Relaxed surfaces of ScSi3 (Cmcm)

Miller indices refer to the conventional cell with roughly a = 3.7 Å, b = 19.3 Å, c = 3.7 Å. A slab's termination, or an adsorbate's site, needn't be the most stable one. Unless it was free, the lattice is the bulk crystal's, which may come from another functional.

A (131) slab (10 Sc and 30 Si atoms), relaxed in r2SCAN:
40
Lattice="5.24 0 0 1.2698 10.483 0 0 0 25.5097" pbc="T T F"
Si 3.379 8.937 7.429
Si 0.884 1.64 7.585
Si 3.291 1.668 7.568
Sc 5.944 9.759 7.895
Sc 4.602 6.395 7.993
Si 1.994 7.247 8.116
Si 0.652 3.843 8.425
Si 3.438 3.846 8.425
Si 0.742 0.717 9.896
Si 3.326 0.705 9.864
Si 5.944 8.001 9.982
Sc 2.045 5.364 10.248
Sc 3.301 8.77 10.322
Si 0.703 2.936 10.747
Si 4.656 6.145 10.672
Si 3.374 2.928 10.751
Si 4.636 10.187 12.331
Si 3.342 6.996 12.439
Si 2.052 10.208 12.366
Sc 5.968 7.78 12.726
Sc 4.673 4.347 12.783
Si 3.349 1.919 13.143
Si 2.059 5.131 13.071
Si 0.765 1.94 13.178
Si 0.744 5.982 14.838
Si 2.027 9.199 14.758
Si 4.698 9.191 14.763
Sc 2.1 3.357 15.188
Sc 3.356 6.762 15.261
Si 4.697 4.126 15.528
Si 0.805 0.939 15.646
Si 3.389 0.927 15.614
Si 1.962 8.281 17.084
Si 4.749 8.284 17.085
Si 3.407 4.88 17.394
Sc 0.799 5.731 17.516
Sc 4.696 2.368 17.615
Si 3.247 0.004 17.924
Si 2.11 10.459 17.942
Si 2.022 3.19 18.081

A (010) slab (4 Sc and 12 Si atoms), relaxed in r2SCAN with the first 8 atoms held:
16
Lattice="3.6863 0 0 0 3.7242 0 0 0 32.2576" pbc="T T F"
Si 0.922 0 12.716
Si 2.765 1.862 12.703
Si 0.922 0 15.089
Si 2.765 1.862 15.076
Sc 0.922 1.862 17.169
Si 2.765 0 18.023
Si 0.922 0 19.487
Sc 2.765 1.862 20.342
Sc 0.922 0 7.738
Si 2.765 1.862 8.264
Si 0.922 1.862 9.808
Sc 2.765 0 10.639
Si 2.765 0 22.435
Si 0.922 1.862 22.452
Si 2.765 0 24.819
Si 0.922 1.862 24.832

A (150) slab (8 Sc and 24 Si atoms), relaxed in r2SCAN:
32
Lattice="3.6863 0 0 0 13.4586 0 0 0 25.3694" pbc="T T F"
Si 0.922 12 7.932
Si 2.765 4.134 8.526
Si 0.922 6.292 8.47
Sc 0.922 9.024 8.508
Si 2.765 10.984 8.935
Sc 2.765 0.404 8.958
Si 0.922 2.621 9.032
Si 2.765 7.547 9.857
Si 0.922 4.879 10.341
Si 0.922 1.116 10.916
Sc 0.922 11.676 10.978
Si 0.922 8.886 11.177
Sc 2.765 3.136 11.504
Si 2.765 5.984 11.653
Si 2.765 0.06 11.919
Si 2.765 10.201 12.466
Si 0.922 7.256 12.903
Si 0.922 3.938 13.451
Si 0.922 11.473 13.717
Sc 0.922 0.862 13.866
Si 2.765 8.571 14.193
Sc 2.765 5.781 14.391
Si 2.765 2.882 14.454
Si 2.765 12.578 15.028
Si 0.922 9.91 15.512
Si 2.765 1.377 16.338
Sc 0.922 3.594 16.411
Si 0.922 6.473 16.434
Si 0.922 13.323 16.843
Sc 2.765 8.433 16.861
Si 2.765 11.165 16.899
Si 2.765 5.457 17.438

A (041) slab (8 Sc and 24 Si atoms), relaxed in r2SCAN:
32
Lattice="3.7242 0 0 1.8621 12.1986 0 0 0 26.6738" pbc="T T F"
Si 3.725 6.881 7.738
Si 1.863 1.2 8.695
Sc 1.864 4.996 8.684
Si 1.863 11.388 8.813
Si 3.725 2.782 9.047
Sc 1.862 8.559 9.046
Si 3.725 6.73 10.047
Si 3.725 10.179 10.361
Si 3.724 0.722 10.599
Si 3.725 4.493 10.725
Sc 1.863 2.571 11.569
Si 1.862 9.053 11.81
Sc 1.862 6.276 12.046
Si 3.725 11.941 11.972
Si 3.724 4.44 13.081
Si 3.724 7.938 13.29
Si 1.862 10.835 13.384
Si 3.725 2.134 13.593
Sc 1.862 0.297 14.628
Si 1.861 6.831 14.702
Si 3.724 9.719 14.864
Sc 1.861 4.003 15.105
Si 3.723 2.081 15.949
Si 3.724 5.852 16.075
Si 1.861 8.594 16.313
Si 1.861 12.043 16.627
Si 3.723 3.792 17.627
Sc 3.724 10.214 17.628
Si 3.723 7.385 17.861
Sc 1.861 1.578 17.99
Si 1.861 5.374 17.979
Si 1.861 11.891 18.936

A (021) slab (6 Sc and 18 Si atoms), relaxed in r2SCAN:
24
Lattice="3.7242 0 0 1.8621 10.3942 0 0 0 24.3534" pbc="T T F"
Si 3.724 8.398 7.542
Si 3.724 2.473 7.584
Sc 1.861 10.277 8.357
Si 3.725 4.618 8.498
Sc 1.862 6.73 8.94
Si 1.861 1.813 9.2
Si 3.724 8.766 9.82
Si 1.863 4.054 9.989
Si 3.723 1.169 10.912
Si 3.725 6.759 11.045
Si 3.724 3.37 11.783
Sc 1.862 8.95 11.847
Sc 1.862 5.302 12.506
Si 1.862 0.488 12.57
Si 3.724 7.492 13.309
Si 1.863 2.688 13.441
Si 1.861 10.198 14.365
Si 3.725 5.486 14.533
Si 3.725 2.045 15.154
Sc 1.862 7.522 15.414
Si 3.723 9.634 15.855
Sc 1.863 3.975 15.997
Si 1.863 1.385 16.769
Si 3.725 5.854 16.811

A (130) slab (8 Sc and 24 Si atoms), relaxed in r2SCAN:
32
Lattice="3.6863 0 0 0 11.2097 0 0 0 27.3897" pbc="T T F"
Si 0.922 10.885 7.587
Sc 0.922 2.227 8.161
Si 0.922 5.16 8.288
Si 0.922 8.919 8.871
Si 2.765 0.466 9.129
Si 2.765 3.993 9.056
Sc 2.765 6.888 9.583
Si 2.765 9.626 10.319
Si 0.922 1.427 10.761
Sc 0.922 4.164 11.196
Si 0.922 7.129 11.643
Si 0.922 10.615 11.994
Si 2.765 2.381 12.315
Si 2.765 5.835 12.367
Sc 2.765 8.767 12.972
Si 2.765 0.317 13.511
Si 0.922 3.321 13.878
Sc 0.922 6.08 14.418
Si 0.922 9.012 15.022
Si 0.922 1.257 15.075
Si 2.765 4.232 15.395
Si 2.765 7.718 15.747
Sc 2.765 10.683 16.194
Si 2.765 2.211 16.628
Si 0.922 5.221 17.071
Sc 0.922 7.959 17.807
Si 0.922 3.172 18.261
Si 0.922 10.854 18.334
Si 2.765 5.928 18.518
Si 2.765 9.687 19.102
Sc 2.765 1.41 19.228
Si 2.765 3.962 19.803

A (111) slab (8 Sc and 24 Si atoms), relaxed in r2SCAN:
32
Lattice="5.24 0 0 -1.3234 9.8065 0 0 0 24.4113" pbc="T T F"
Si 2.048 8.638 7.435
Sc -0.587 7.719 7.547
Si 3.275 3.047 8.329
Si 0.863 2.996 8.366
Si 3.41 5.41 8.522
Si 0.651 5.375 8.576
Si 2.015 -0.001 8.873
Sc 4.63 0.777 9.176
Sc 2.037 7.307 9.997
Si -0.561 8.18 10.171
Si 0.744 2.682 10.797
Si 3.321 2.698 10.755
Si 0.704 5.072 11.02
Si 3.407 5.084 10.967
Sc 2.059 0.422 11.717
Si 3.343 9.405 11.655
Sc -0.575 6.935 12.694
Si 2.058 7.758 12.756
Si 0.78 2.285 13.392
Si 3.317 2.273 13.444
Si 0.74 4.675 13.614
Si 3.403 4.659 13.656
Si 0.722 8.983 14.24
Sc 4.687 0.049 14.415
Sc 2.094 6.58 15.235
Si -0.53 7.358 15.538
Si 0.833 1.981 15.835
Si 3.314 1.946 15.89
Si 0.622 4.361 16.046
Si 3.449 4.31 16.082
Sc 0.747 9.445 16.864
Si 3.352 8.525 16.977

A (101) slab (16 Sc and 48 Si atoms), relaxed in r2SCAN with the first 24 atoms held:
64
Lattice="5.24 0 0 0 19.4371 0 0 0 25.3795" pbc="T T F"
Si 0.622 0.732 11.38
Sc 3.242 1.587 11.38
Sc 0.622 8.132 11.38
Si 3.242 8.987 11.38
Si 0.622 13.398 11.38
Si 3.242 13.385 11.38
Si 0.622 15.771 11.38
Si 3.242 15.758 11.38
Si 1.918 3.666 12.69
Si 4.538 3.68 12.69
Si 1.918 6.039 12.69
Si 4.538 6.052 12.69
Si 4.538 10.451 12.69
Sc 1.918 11.305 12.69
Sc 4.538 17.85 12.69
Si 1.918 18.705 12.69
Si 3.215 0.732 14
Sc 0.595 1.587 14
Sc 3.215 8.132 14
Si 0.595 8.987 14
Si 0.595 13.385 14
Si 3.215 13.398 14
Si 0.595 15.758 14
Si 3.215 15.771 14
Si 1.929 18.851 7.312
Sc 4.579 17.91 7.561
Si 3.293 0.705 8.63
Si 0.637 9.076 8.629
Sc 0.695 1.49 8.819
Sc 3.277 8.21 8.849
Si 0.729 13.392 8.926
Si 3.141 13.361 8.936
Si 3.339 15.744 8.9
Si 0.574 15.756 8.87
Si 1.974 10.437 9.911
Sc 1.957 17.845 10.029
Sc 4.601 11.265 10.073
Si 4.553 18.716 10.09
Si 1.87 3.687 10.186
Si 4.641 3.677 10.235
Si 2.031 6.046 10.222
Si 4.502 6.048 10.19
Si 1.873 6.054 15.242
Si 4.502 3.668 15.273
Si 1.942 10.378 15.31
Sc 4.534 11.3 15.344
Sc 1.883 17.893 15.314
Si 1.751 3.647 15.455
Si 4.359 6.056 15.483
Si 4.499 18.769 15.486
Si 3.348 15.792 16.449
Si 0.678 13.38 16.487
Si 3.153 13.409 16.488
Si 0.522 15.748 16.46
Sc 3.226 1.6 16.607
Sc 0.581 8.154 16.632
Si 0.637 0.679 16.735
Si 3.197 8.954 16.799
Si 4.779 3.661 17.721
Si 2.169 6.092 17.675
Sc 1.915 11.224 17.825
Si 1.916 3.717 17.883
Si 4.546 6.044 17.911
Si 4.549 10.314 18.06

A (150) slab (16 Sc and 48 Si atoms), relaxed in r2SCAN:
64
Lattice="7.3725 0 0 0 13.4586 0 0 0 25.9445" pbc="T T F"
Si 2.779 10.933 7.176
Si 0.935 4.304 8.268
Si 4.601 4.313 8.271
Si 1.371 12.124 8.705
Si 4.188 12.134 8.718
Sc 0.921 1.399 8.832
Sc 4.618 1.403 8.819
Si 2.777 9.278 8.881
Si 2.771 3.319 9.309
Si 6.452 3.308 9.302
Sc 6.456 6.11 9.304
Sc 2.764 6.218 9.278
Si 4.864 8.358 9.43
Si 0.696 8.366 9.453
Si 6.451 13.454 10.21
Si 2.775 0.016 10.286
Si 0.917 10.579 10.464
Si 4.612 10.565 10.453
Si 0.931 6.829 11.239
Si 4.601 6.831 11.227
Sc 0.925 3.972 11.342
Sc 4.608 3.975 11.373
Si 0.884 1.202 11.507
Si 4.652 1.2 11.494
Si 6.448 11.658 11.75
Sc 6.448 8.848 11.831
Sc 2.766 8.865 11.77
Si 2.753 11.653 11.845
Si 2.764 5.809 12.244
Si 6.455 5.823 12.24
Si 2.758 2.521 12.81
Si 6.453 2.507 12.801
Si 0.928 12.936 13.134
Si 4.606 12.951 13.143
Si 0.922 9.649 13.7
Si 4.604 9.635 13.705
Si 0.933 3.805 14.1
Sc 4.611 6.609 14.114
Si 4.611 3.799 14.195
Sc 0.92 6.593 14.174
Si 2.802 0.797 14.438
Si 6.407 0.799 14.45
Sc 2.761 11.486 14.603
Sc 6.451 11.483 14.571
Si 2.755 8.628 14.706
Si 6.458 8.627 14.718
Si 2.769 4.879 15.481
Si 6.447 4.892 15.491
Si 0.911 1.983 15.658
Si 4.608 2.003 15.734
Si 2.99 7.092 16.491
Si 6.194 7.1 16.515
Sc 4.602 9.347 16.64
Si 0.916 12.138 16.636
Si 4.607 12.15 16.643
Sc 0.922 9.24 16.666
Sc 2.765 0.6 17.113
Sc 6.441 0.596 17.126
Si 0.909 6.18 17.063
Si 2.316 3.334 17.24
Si 6.871 3.323 17.226
Si 6.458 11.145 17.674
Si 2.751 11.154 17.677
Si 0.907 4.524 18.769

A (041) slab (16 Sc and 48 Si atoms), relaxed in r2SCAN:
64
Lattice="7.4483 0 0 1.8621 12.1986 0 0 0 26.6738" pbc="T T F"
Si 7.484 12.193 7.13
Si 3.762 6.813 7.773
Si 7.431 6.835 7.777
Si 5.611 1.786 8.7
Sc 1.866 5.041 8.739
Sc 5.598 4.935 8.753
Si 6.091 11.248 8.842
Si 8.868 11.248 8.858
Sc 1.882 8.477 9.056
Sc 5.586 8.482 9.077
Si 3.535 2.824 9.181
Si 7.669 2.833 9.184
Si 3.734 6.749 10.098
Si 7.456 6.764 10.101
Si 3.737 0.742 10.44
Si 3.722 10.02 10.429
Si 7.434 0.751 10.451
Si 7.466 10.005 10.509
Si 3.733 4.539 10.789
Si 7.449 4.543 10.786
Sc 5.591 2.587 11.537
Sc 1.861 2.592 11.589
Si 3.735 11.984 11.766
Si 1.903 9.018 11.871
Si 5.555 9.021 11.874
Si 7.437 12.002 11.881
Sc 1.86 6.242 12.142
Sc 5.596 6.259 12.103
Si 3.743 4.437 13.125
Si 7.434 4.447 13.131
Si 3.732 7.92 13.302
Si 7.446 7.909 13.321
Si 1.854 10.852 13.372
Si 5.588 10.863 13.353
Si 3.738 2.127 13.543
Si 7.43 2.137 13.549
Sc 1.864 0.332 14.532
Sc 5.576 0.315 14.571
Si 5.597 6.77 14.793
Si 3.683 9.754 14.803
Si 7.48 9.751 14.799
Si 1.851 6.788 14.908
Sc 1.863 3.982 15.085
Sc 5.581 3.987 15.137
Si 3.723 2.031 15.888
Si 7.44 2.035 15.885
Si 3.738 5.823 16.223
Si 7.436 5.832 16.234
Si 1.864 8.752 16.245
Si 5.568 8.767 16.164
Si 1.852 12.023 16.576
Si 5.578 12.008 16.573
Si 3.503 3.741 17.49
Si 7.637 3.75 17.493
Sc 3.704 10.295 17.618
Sc 7.448 10.291 17.597
Si 4.167 7.525 17.816
Si 6.943 7.525 17.832
Sc 1.858 1.533 17.934
Sc 5.574 1.639 17.921
Si 5.562 4.788 17.974
Si 5.604 11.938 18.897
Si 9.273 11.96 18.901
Si 5.55 6.58 19.544

A (170) slab (30 Sc and 90 Si atoms), relaxed in r2SCAN with the first 48 atoms held:
120
Lattice="11.0588 0 0 0 16.2589 0 0 0 26.8301" pbc="T T F"
Sc 0.922 0.706 11.348
Sc 4.608 0.706 11.348
Sc 8.294 0.706 11.348
Si 0.922 9.826 11.578
Si 4.608 9.826 11.578
Si 8.294 9.826 11.578
Si 2.765 2.71 11.776
Si 6.451 2.71 11.776
Si 10.137 2.71 11.776
Si 0.922 14.229 11.902
Si 4.608 14.229 11.902
Si 8.294 14.229 11.902
Si 2.765 11.31 12.702
Si 6.451 11.31 12.702
Si 10.137 11.31 12.702
Si 0.922 6.571 12.828
Si 4.608 6.571 12.828
Si 8.294 6.571 12.828
Si 2.765 15.714 13.026
Si 6.451 15.714 13.026
Si 10.137 15.714 13.026
Sc 2.765 8.575 13.256
Sc 6.451 8.575 13.256
Sc 10.137 8.575 13.256
Sc 0.922 3.692 13.574
Sc 4.608 3.692 13.574
Sc 8.294 3.692 13.574
Si 0.922 12.811 13.804
Si 4.608 12.811 13.804
Si 8.294 12.811 13.804
Si 2.765 5.696 14.002
Si 6.451 5.696 14.002
Si 10.137 5.696 14.002
Si 0.922 0.956 14.128
Si 4.608 0.956 14.128
Si 8.294 0.956 14.128
Si 2.765 14.296 14.928
Si 6.451 14.296 14.928
Si 10.137 14.296 14.928
Si 0.922 9.556 15.054
Si 4.608 9.556 15.054
Si 8.294 9.556 15.054
Si 2.765 2.441 15.252
Si 6.451 2.441 15.252
Si 10.137 2.441 15.252
Sc 2.765 11.56 15.482
Sc 6.451 11.56 15.482
Sc 10.137 11.56 15.482
Si 0.917 8.769 7.56
Si 0.916 0.616 8.232
Si 4.613 0.607 8.219
Si 8.29 0.601 8.222
Si 0.919 4.796 8.709
Si 4.65 4.867 8.717
Si 8.26 4.867 8.718
Sc 2.771 2.634 8.837
Sc 6.451 2.635 8.846
Sc 10.131 2.631 8.84
Si 2.652 9.897 8.802
Si 10.274 9.92 8.819
Sc 8.273 14.014 9.248
Si 0.934 7.081 9.298
Sc 0.921 14.045 9.266
Sc 4.62 14.022 9.259
Si 2.766 16.018 9.358
Si 6.449 16.019 9.375
Si 10.132 16.015 9.377
Si 4.639 7.05 9.511
Si 8.259 7.012 9.618
Si 0.948 11.31 9.675
Si 4.414 11.294 9.706
Si 8.486 11.292 9.7
Si 6.434 8.208 10.437
Si 10.165 8.21 10.449
Si 2.761 8.207 10.461
Si 0.923 3.523 10.65
Si 4.603 3.529 10.651
Si 8.298 3.53 10.651
Si 6.441 12.741 10.804
Si 2.795 12.84 10.876
Si 10.105 12.836 10.874
Sc 2.753 5.535 11.047
Sc 10.166 5.526 11.034
Sc 6.438 5.474 11.103
Sc 8.307 6.792 15.727
Sc 0.934 6.732 15.783
Sc 4.579 6.741 15.796
Si 0.891 15.686 15.954
Si 4.64 15.689 15.956
Si 8.304 15.784 16.026
Si 2.763 8.744 16.18
Si 6.447 8.737 16.179
Si 10.142 8.737 16.179
Si 0.925 4.06 16.369
Si 4.58 4.057 16.381
Si 8.311 4.059 16.393
Si 6.259 0.975 17.131
Si 10.331 0.972 17.125
Si 2.738 0.956 17.155
Si 6.486 5.255 17.212
Si 10.106 5.217 17.319
Si 2.753 5.185 17.532
Si 0.92 12.507 17.473
Si 4.613 12.51 17.453
Si 8.296 12.506 17.455
Sc 2.765 14.481 17.564
Sc 6.472 14.512 17.582
Sc 10.125 14.504 17.571
Si 4.471 2.346 18.011
Si 1.034 2.369 18.028
Sc 0.915 9.633 17.993
Sc 4.614 9.636 17.99
Sc 8.294 9.631 17.984
Si 6.485 7.399 18.112
Si 10.095 7.4 18.113
Si 2.767 7.471 18.121
Si 2.771 11.651 18.598
Si 6.455 11.666 18.608
Si 10.132 11.66 18.612
Si 2.769 3.498 19.27

A (061) slab (20 Sc and 60 Si atoms), relaxed in r2SCAN:
80
Lattice="7.4483 0 0 1.8621 14.7224 0 0 0 27.6424" pbc="T T F"
Si 7.454 7.961 7.144
Sc 1.873 3.96 8.465
Sc 5.585 3.975 8.45
Si 1.406 6.699 8.629
Si 6.058 6.7 8.634
Si 3.733 2.067 8.749
Si 7.45 2.065 8.758
Si 5.63 14.484 8.892
Si 9.268 14.477 8.887
Si 7.454 9.465 8.986
Sc 7.452 12.518 9.618
Si 2.07 10.388 9.658
Si 5.388 10.386 9.662
Sc 3.726 12.63 9.656
Si 3.726 5.263 9.95
Si 7.458 5.21 10.065
Si 1.859 8.109 10.496
Si 5.588 8.107 10.499
Sc 1.86 1.278 10.688
Sc 5.594 1.272 10.697
Si 1.918 3.995 11.168
Si 5.541 3.996 11.166
Si 1.851 14.079 11.257
Si 5.6 14.08 11.26
Si 3.723 6.94 11.62
Si 1.844 11.783 11.554
Si 5.607 11.786 11.554
Si 7.445 6.94 11.744
Sc 7.451 9.721 11.91
Sc 3.723 9.739 11.993
Si 3.735 2.567 12.329
Si 7.44 2.555 12.333
Si 1.863 5.505 12.986
Si 5.586 5.508 12.981
Sc 3.729 13.202 13.155
Sc 7.447 13.198 13.215
Si 1.858 1.24 13.547
Si 5.597 1.251 13.525
Si 1.852 8.885 13.802
Si 5.594 8.885 13.801
Si 1.872 11.239 13.84
Si 5.578 11.239 13.842
Si 3.713 4.151 14.117
Si 7.452 4.162 14.095
Sc 3.726 6.926 14.427
Sc 7.444 6.922 14.487
Si 1.861 14.619 14.657
Si 5.586 14.616 14.661
Si 1.87 2.847 15.309
Si 5.575 2.834 15.314
Sc 7.45 10.385 15.649
Sc 3.722 10.403 15.733
Si 3.728 13.184 15.898
Si 7.449 13.184 16.022
Si 1.88 8.341 16.089
Si 5.565 8.338 16.088
Si 1.873 6.045 16.385
Si 5.572 6.044 16.383
Si 3.769 1.406 16.476
Si 7.393 1.407 16.474
Sc 3.717 4.13 16.945
Sc 7.451 4.124 16.955
Si 1.865 12.015 17.146
Si 5.584 12.017 17.143
Si 1.853 0.191 17.578
Si 5.584 0.139 17.692
Sc 7.446 7.493 17.987
Sc 3.721 7.606 18.024
Si 1.655 9.736 17.984
Si 5.784 9.738 17.981
Si 3.719 10.659 18.656
Si 1.905 5.647 18.755
Si 5.542 5.64 18.75
Si 1.861 3.337 18.884
Si 5.577 3.334 18.894
Si 2.318 13.425 19.013
Si 5.115 13.424 19.009
Sc 3.725 1.427 19.192
Sc 7.437 1.442 19.178
Si 3.719 12.163 20.499
